Relaxed structures: La2PoH4

One point defect at a time was put into La2PoH4: H vacancy (10-fold site); La interstitial; Cu interstitial. The perfect cell has 49 atoms. In each cell the atoms and the lattice relaxed.

La2PoH4 (R-3m), relaxed in r2SCAN:
{"group": "R-3m", "cell": {"a": 4.146, "c": 24.348}, "sites": [["H", "6c", 0, 0, 0.1369], ["H", "6c", 0, 0, 0.4361], ["La", "6c", 0, 0, 0.2371], ["Po", "3a", 0, 0, 0]]}

La2PoH4 (R-3m), relaxed in PBEsol:
{"group": "R-3m", "cell": {"a": 4.089, "c": 23.911}, "sites": [["H", "6c", 0, 0, 0.1358], ["H", "6c", 0, 0, 0.4362], ["La", "6c", 0, 0, 0.2371], ["Po", "3a", 0, 0, 0]]}

La2PoH4 (R-3m), relaxed in r2SCAN+rVV10:
{"group": "R-3m", "cell": {"a": 4.13, "c": 24.215}, "sites": [["H", "6c", 0, 0, 0.1367], ["H", "6c", 0, 0, 0.4364], ["La", "6c", 0, 0, 0.237], ["Po", "3a", 0, 0, 0]]}

A neutral H vacancy (10-fold site) in La2PoH4 (R-3m), 49-atom cell, spin-polarized, relaxed in r2SCAN:
{"group": "R3", "cell": {"a": 10.978, "c": 24.338}, "sites": [["H", "3a", 0, 0, 0.0079], ["H", "3a", 0, 0, 0.1355], ["H", "3a", 0, 0, 0.7082], ["H", "9b", 0.046, 0.2372, 0.1017], ["H", "9b", 0.0473, 0.2373, 0.3758], ["H", "9b", 0.0477, 0.238, 0.6741], ["H", "9b", 0.0499, 0.2382, 0.8021], ["H", "9b", 0.1422, 0.7139, 0.7085], ["H", "9b", 0.1427, 0.7141, 0.0065], ["H", "9b", 0.1442, 0.7152, 0.4347], ["H", "9b", 0.1463, 0.7136, 0.1326], ["La", "3a", 0, 0, 0.3349], ["La", "3a", 0, 0, 0.8085], ["La", "9b", 0.0476, 0.2384, 0.0014], ["La", "9b", 0.0485, 0.2428, 0.476], ["La", "9b", 0.1414, 0.7125, 0.8085], ["La", "9b", 0.1431, 0.7146, 0.3343], ["Po", "3a", 0, 0, 0.5704], ["Po", "9b", 0.0467, 0.2366, 0.2384], ["Po", "9b", 0.1429, 0.7135, 0.5718]]}

A neutral H vacancy (10-fold site) in La2PoH4 (R-3m), 49-atom cell, spin-polarized, relaxed in PBEsol:
{"group": "R3", "cell": {"a": 10.827, "c": 23.902}, "sites": [["H", "3a", 0, 0, 0.2786], ["H", "3a", 0, 0, 0.5795], ["H", "3a", 0, 0, 0.707], ["H", "9b", 0.0458, 0.2373, 0.6743], ["H", "9b", 0.0475, 0.2375, 0.9463], ["H", "9b", 0.0478, 0.2379, 0.2455], ["H", "9b", 0.05, 0.2383, 0.3733], ["H", "9b", 0.1422, 0.714, 0.2789], ["H", "9b", 0.1429, 0.7142, 0.5776], ["H", "9b", 0.1442, 0.7153, 0.0073], ["H", "9b", 0.1464, 0.7135, 0.7036], ["La", "3a", 0, 0, 0.38], ["La", "3a", 0, 0, 0.9064], ["La", "9b", 0.0475, 0.2383, 0.5729], ["La", "9b", 0.0486, 0.2433, 0.0477], ["La", "9b", 0.141, 0.7122, 0.3801], ["La", "9b", 0.1431, 0.7147, 0.9056], ["Po", "3a", 0, 0, 0.1418], ["Po", "9b", 0.0463, 0.2361, 0.81], ["Po", "9b", 0.143, 0.7132, 0.1434]]}

A neutral H vacancy (10-fold site) in La2PoH4 (R-3m), 49-atom cell, spin-polarized, relaxed in r2SCAN+rVV10:
{"group": "R3", "cell": {"a": 10.934, "c": 24.202}, "sites": [["H", "3a", 0, 0, 0.1504], ["H", "3a", 0, 0, 0.2775], ["H", "3a", 0, 0, 0.5777], ["H", "9b", 0.0469, 0.8129, 0.8202], ["H", "9b", 0.0471, 0.8087, 0.2441], ["H", "9b", 0.0475, 0.8094, 0.9457], ["H", "9b", 0.0486, 0.8109, 0.5175], ["H", "9b", 0.1421, 0.4296, 0.8505], ["H", "9b", 0.143, 0.4286, 0.278], ["H", "9b", 0.1433, 0.4293, 0.5768], ["H", "9b", 0.1449, 0.4284, 0.1506], ["La", "3a", 0, 0, 0.4773], ["La", "3a", 0, 0, 0.9506], ["La", "9b", 0.0459, 0.8081, 0.1439], ["La", "9b", 0.0479, 0.8097, 0.6181], ["La", "9b", 0.1391, 0.424, 0.4764], ["La", "9b", 0.1426, 0.4283, 0.951], ["Po", "3a", 0, 0, 0.7152], ["Po", "9b", 0.0467, 0.8095, 0.3806], ["Po", "9b", 0.1435, 0.4302, 0.7139]]}

A neutral La interstitial in La2PoH4 (R-3m), 49-atom cell, spin-polarized, relaxed in r2SCAN:
{"group": "R3", "cell": {"a": 11.064, "c": 25.335}, "sites": [["H", "3a", 0, 0, 0.1516], ["H", "3a", 0, 0, 0.3054], ["H", "3a", 0, 0, 0.599], ["H", "3a", 0, 0, 0.852], ["H", "9b", 0.0399, 0.2094, 0.2397], ["H", "9b", 0.0459, 0.2359, 0.9414], ["H", "9b", 0.0491, 0.2474, 0.5216], ["H", "9b", 0.0499, 0.2385, 0.8144], ["H", "9b", 0.136, 0.7116, 0.8492], ["H", "9b", 0.1388, 0.71, 0.576], ["H", "9b", 0.1509, 0.727, 0.2746], ["H", "9b", 0.1551, 0.7112, 0.1425], ["La", "3a", 0, 0, 0.4039], ["La", "3a", 0, 0, 0.5121], ["La", "3a", 0, 0, 0.9501], ["La", "9b", 0.0475, 0.2396, 0.1433], ["La", "9b", 0.0671, 0.2422, 0.617], ["La", "9b", 0.1414, 0.7137, 0.947], ["La", "9b", 0.1429, 0.7164, 0.4762], ["Po", "3a", 0, 0, 0.7172], ["Po", "9b", 0.049, 0.4384, 0.039], ["Po", "9b", 0.1364, 0.7034, 0.7136]]}

A neutral La interstitial in La2PoH4 (R-3m), 49-atom cell, spin-polarized, relaxed in PBEsol:
{"group": "R3", "cell": {"a": 10.885, "c": 24.933}, "sites": [["H", "3a", 0, 0, 0.1497], ["H", "3a", 0, 0, 0.3989], ["H", "3a", 0, 0, 0.6939], ["H", "3a", 0, 0, 0.8458], ["H", "9b", 0.0422, 0.8066, 0.0906], ["H", "9b", 0.0436, 0.8272, 0.527], ["H", "9b", 0.0453, 0.8042, 0.8178], ["H", "9b", 0.0606, 0.8192, 0.3915], ["H", "9b", 0.1346, 0.4183, 0.1471], ["H", "9b", 0.1442, 0.4303, 0.7242], ["H", "9b", 0.1451, 0.4287, 0.8527], ["H", "9b", 0.1546, 0.4461, 0.4249], ["La", "3a", 0, 0, 0.0498], ["La", "3a", 0, 0, 0.4865], ["La", "3a", 0, 0, 0.5954], ["La", "9b", 0.0462, 0.8071, 0.7188], ["La", "9b", 0.0499, 0.8095, 0.1908], ["La", "9b", 0.1407, 0.4264, 0.5231], ["La", "9b", 0.1562, 0.4239, 0.0508], ["Po", "3a", 0, 0, 0.2837], ["Po", "9b", 0.038, 0.8042, 0.9528], ["Po", "9b", 0.1035, 0.381, 0.2942]]}

A neutral La interstitial in La2PoH4 (R-3m), 49-atom cell, spin-polarized, relaxed in r2SCAN+rVV10:
{"group": "R3", "cell": {"a": 11.016, "c": 25.193}, "sites": [["H", "3a", 0, 0, 0.1484], ["H", "3a", 0, 0, 0.4006], ["H", "3a", 0, 0, 0.6944], ["H", "3a", 0, 0, 0.8477], ["H", "9b", 0.0431, 0.8058, 0.0907], ["H", "9b", 0.0444, 0.8228, 0.5246], ["H", "9b", 0.045, 0.803, 0.8175], ["H", "9b", 0.0607, 0.8181, 0.3923], ["H", "9b", 0.1345, 0.4187, 0.1455], ["H", "9b", 0.1432, 0.4305, 0.7254], ["H", "9b", 0.145, 0.4284, 0.8522], ["H", "9b", 0.1623, 0.4554, 0.4265], ["La", "3a", 0, 0, 0.05], ["La", "3a", 0, 0, 0.4877], ["La", "3a", 0, 0, 0.5961], ["La", "9b", 0.0469, 0.8079, 0.7193], ["La", "9b", 0.0498, 0.8097, 0.1906], ["La", "9b", 0.141, 0.427, 0.5233], ["La", "9b", 0.1579, 0.4244, 0.0499], ["Po", "3a", 0, 0, 0.2831], ["Po", "9b", 0.0368, 0.8032, 0.953], ["Po", "9b", 0.1045, 0.3818, 0.2941]]}

A neutral Cu interstitial in La2PoH4 (R-3m), 49-atom cell, relaxed in r2SCAN:
{"group": "R3", "cell": {"a": 10.999, "c": 24.637}, "sites": [["Cu", "3a", 0, 0, 0.6471], ["H", "3a", 0, 0, 0.148], ["H", "3a", 0, 0, 0.4207], ["H", "3a", 0, 0, 0.7129], ["H", "3a", 0, 0, 0.8521], ["H", "9b", 0.0466, 0.8103, 0.389], ["H", "9b", 0.0471, 0.8087, 0.5171], ["H", "9b", 0.0484, 0.8085, 0.8152], ["H", "9b", 0.0497, 0.8121, 0.0891], ["H", "9b", 0.1411, 0.4278, 0.85], ["H", "9b", 0.1437, 0.4302, 0.7216], ["H", "9b", 0.1445, 0.4296, 0.1478], ["H", "9b", 0.1448, 0.4311, 0.4215], ["La", "3a", 0, 0, 0.0479], ["La", "3a", 0, 0, 0.5196], ["La", "9b", 0.0458, 0.8092, 0.1885], ["La", "9b", 0.049, 0.8034, 0.7172], ["La", "9b", 0.1435, 0.4288, 0.0493], ["La", "9b", 0.1466, 0.4316, 0.5205], ["Po", "3a", 0, 0, 0.2856], ["Po", "9b", 0.0489, 0.8105, 0.9518], ["Po", "9b", 0.1344, 0.4192, 0.2841]]}

A neutral Cu interstitial in La2PoH4 (R-3m), 49-atom cell, relaxed in PBEsol:
{"group": "R3", "cell": {"a": 10.85, "c": 24.193}, "sites": [["Cu", "3a", 0, 0, 0.6472], ["H", "3a", 0, 0, 0.1488], ["H", "3a", 0, 0, 0.4199], ["H", "3a", 0, 0, 0.7147], ["H", "3a", 0, 0, 0.8528], ["H", "9b", 0.047, 0.8086, 0.5174], ["H", "9b", 0.047, 0.8107, 0.3893], ["H", "9b", 0.0488, 0.8087, 0.8159], ["H", "9b", 0.0501, 0.813, 0.088], ["H", "9b", 0.1406, 0.4277, 0.8503], ["H", "9b", 0.1435, 0.4303, 0.7216], ["H", "9b", 0.1441, 0.4289, 0.1491], ["H", "9b", 0.1442, 0.4304, 0.4201], ["La", "3a", 0, 0, 0.0478], ["La", "3a", 0, 0, 0.5202], ["La", "9b", 0.0455, 0.8091, 0.1883], ["La", "9b", 0.049, 0.8037, 0.7167], ["La", "9b", 0.1437, 0.4288, 0.0493], ["La", "9b", 0.1465, 0.4314, 0.5202], ["Po", "3a", 0, 0, 0.2856], ["Po", "9b", 0.0491, 0.8109, 0.9515], ["Po", "9b", 0.1326, 0.4172, 0.284]]}

A neutral Cu interstitial in La2PoH4 (R-3m), 49-atom cell, relaxed in r2SCAN+rVV10:
{"group": "R3", "cell": {"a": 10.954, "c": 24.501}, "sites": [["Cu", "3a", 0, 0, 0.647], ["H", "3a", 0, 0, 0.1481], ["H", "3a", 0, 0, 0.4206], ["H", "3a", 0, 0, 0.7133], ["H", "3a", 0, 0, 0.8521], ["H", "9b", 0.0467, 0.8104, 0.3893], ["H", "9b", 0.0471, 0.8087, 0.517], ["H", "9b", 0.0485, 0.8085, 0.8153], ["H", "9b", 0.0498, 0.8123, 0.0889], ["H", "9b", 0.1411, 0.4278, 0.8498], ["H", "9b", 0.1437, 0.4302, 0.7219], ["H", "9b", 0.1444, 0.4294, 0.148], ["H", "9b", 0.1447, 0.4309, 0.4213], ["La", "3a", 0, 0, 0.0479], ["La", "3a", 0, 0, 0.5197], ["La", "9b", 0.0457, 0.8092, 0.1884], ["La", "9b", 0.049, 0.8035, 0.7171], ["La", "9b", 0.1435, 0.4288, 0.0493], ["La", "9b", 0.1465, 0.4315, 0.5205], ["Po", "3a", 0, 0, 0.2856], ["Po", "9b", 0.0488, 0.8105, 0.9518], ["Po", "9b", 0.134, 0.4188, 0.2841]]}
